Relaxed crystal structures

LiCrVF6 (P42nm), relaxed in r2SCAN+U:
{"group": "P4_2nm", "cell": {"a": 4.67, "c": 9.189}, "sites": [["Li", "2a", 0, 0, 0], ["V", "2a", 0, 0, 0.3304], ["Cr", "2a", 0, 0, 0.667], ["F", "4c", 0.306, 0.306, 0.0099], ["F", "4c", 0.311, 0.311, 0.3266], ["F", "4c", 0.2919, 0.2919, 0.663]]}

CrOF2 (I41/amd), relaxed in r2SCAN+U:
{"group": "I4_1/amd", "origin": 2, "cell": {"a": 6.889, "c": 10.316}, "sites": [["Cr", "8c", 0, 0, 0], ["O", "8e", 0, 0.25, 0.0392], ["F", "16g", 0.2006, 0.4506, 0.875]]}

Cr2ClF5 (I41md), relaxed in r2SCAN+U:
{"group": "I4_1md", "cell": {"a": 7.644, "c": 9.76}, "sites": [["Cr", "8b", 0, 0.2644, 0], ["Cl", "4a", 0, 0, 0.119], ["F", "4a", 0, 0, 0.6752], ["F", "16c", 0.1695, 0.1852, 0.8715]]}
